Relaxed structures: I-42d MgGeAs2(110) on I-42d CuInSe2(110)

1 cell of MgGeAs2(110) on 1 of CuInSe2(110), with [1-11] along [1-11]; the film is strained by +4.9% and −2.7% in the plane and −1.4% along its normal. The learned potential PET-MAD placed the film on the substrate, for up to three pairs of terminations. DFT then relaxed up to 6 Å on each side of the interface, with the rest of the substrate held and the rest of the film rigid, and the same atoms of each slab alone.

The interface (22 As, 11 Cu, 11 Ge, 11 In, 11 Mg and 22 Se atoms), relaxed in r2SCAN+rVV10:
88
Lattice="7.1032 0 0 -2.3901 6.689 0 0 0 57.6" pbc="T T F"
Se 2.552 0.927 6.875
Se 4.715 4.078 7.042
In -1.908 6.515 7.747
Cu 2.667 3.074 7.764
Cu 3.309 0.126 8.984
Se 1.193 4.343 9.088
In 5.916 3.265 9.189
Se 5.732 0.689 9.32
Se 2.285 0.762 11.088
In 2.359 3.377 11.211
Cu 4.705 6.684 11.195
Se 4.801 4.273 11.346
Se 5.988 0.937 13.136
In 3.552 0 13.26
Cu -1.195 3.345 13.26
Se 1.099 4.08 13.383
Se 4.65 4.08 15.182
In 0 0 15.305
Cu 2.357 3.345 15.305
Se 2.436 0.937 15.429
Se 1.241 4.282 17.227
Cu 3.552 0 17.351
In -1.195 3.345 17.351
Se 5.845 0.735 17.475
Se 2.294 0.735 19.273
Cu 0 0 19.397
In 2.357 3.345 19.397
Se 4.793 4.282 19.52
Se 5.988 0.937 21.319
In 3.552 0 21.442
Cu -1.195 3.345 21.442
Se 1.099 4.08 21.566
Se 4.632 4.091 23.325
In 0 0.009 23.495
Cu 2.358 3.317 23.467
Se 2.448 0.925 23.637
In -1.178 3.336 25.446
Se 1.234 4.298 25.35
Cu 3.543 0.02 25.606
Se 5.865 0.749 25.68
Se 4.698 4.367 27.503
Se 2.335 0.781 27.552
In 2.25 3.439 27.595
Cu -0.018 0.117 27.708
Ge 3.499 0.079 29.63
As 5.835 0.88 29.551
Mg 5.746 3.484 29.677
As 1.035 4.378 29.651
As 2.198 0.944 31.517
Ge 6.972 0.186 31.617
Mg 2.213 3.518 31.757
As 4.62 4.437 31.801
As 5.849 1.09 33.613
Mg 3.401 0.217 33.728
Ge 5.769 3.529 33.754
As 0.971 4.311 33.875
As 4.533 4.294 35.72
Mg 6.947 0.196 35.815
Ge 2.214 3.532 35.82
As 2.275 1.096 35.921
As 1.077 4.439 37.788
Ge 3.409 0.187 37.89
Mg 5.752 3.539 37.893
As 5.728 0.948 37.989
As 2.176 0.95 39.862
Ge 6.96 0.188 39.963
Mg 2.201 3.541 39.958
As 4.632 4.44 40.064
As 5.824 1.095 41.931
Mg 3.395 0.195 42.035
Ge 5.766 3.531 42.033
As 0.981 4.293 42.132
As 4.533 4.294 44.005
Mg 6.947 0.196 44.101
Ge 2.214 3.532 44.106
As 2.275 1.096 44.206
As 1.092 4.436 46.11
Ge 3.43 0.196 46.163
Mg 5.743 3.526 46.17
As 5.757 0.932 46.281
As 2.17 0.985 48.105
Ge 6.988 0.131 48.269
Mg 2.138 3.569 48.386
As 4.609 4.376 48.39
Ge -0.836 3.376 49.832
Mg 1.287 6.674 49.934
As 6.07 1.024 50.352
As 1.089 4.245 50.727

The strained slab of I-42d MgGeAs2(110) alone (22 As, 11 Ge and 11 Mg atoms), relaxed in r2SCAN+rVV10:
44
Lattice="7.1032 0 0 -2.3901 6.689 0 0 0 34.56" pbc="T T F"
As 1.191 4.348 6.506
As 5.862 0.729 6.9
Mg -1.05 3.336 7.3
Ge 1.303 6.455 7.402
As 2.209 1.003 8.839
Mg 2.17 3.62 8.862
Ge 7.005 0.183 8.98
As 4.621 4.434 9.135
As 5.855 1.079 10.964
Mg 3.408 0.214 11.064
Ge 5.776 3.517 11.086
As 0.995 4.283 11.135
As 4.541 4.301 13.038
Mg 6.956 0.203 13.133
Ge 2.222 3.539 13.138
As 2.284 1.103 13.239
As 1.086 4.446 15.107
Ge 3.417 0.194 15.208
Mg 5.76 3.546 15.211
As 5.737 0.955 15.307
As 2.185 0.957 17.181
Ge 6.969 0.195 17.281
Mg 2.209 3.548 17.276
As 4.64 4.447 17.382
As 5.832 1.102 19.249
Mg 3.404 0.202 19.353
Ge 5.774 3.538 19.351
As 0.99 4.3 19.45
As 4.541 4.301 21.323
Mg 6.956 0.203 21.419
Ge 2.222 3.539 21.424
As 2.284 1.103 21.524
As 1.1 4.443 23.428
Ge 3.439 0.203 23.481
Mg 5.752 3.534 23.488
As 5.765 0.94 23.599
As 2.179 0.992 25.423
Ge 6.997 0.138 25.587
Mg 2.147 3.576 25.704
As 4.618 4.383 25.708
Ge -0.827 3.384 27.15
Mg 1.295 6.681 27.253
As 6.078 1.031 27.669
As 1.098 4.252 28.045
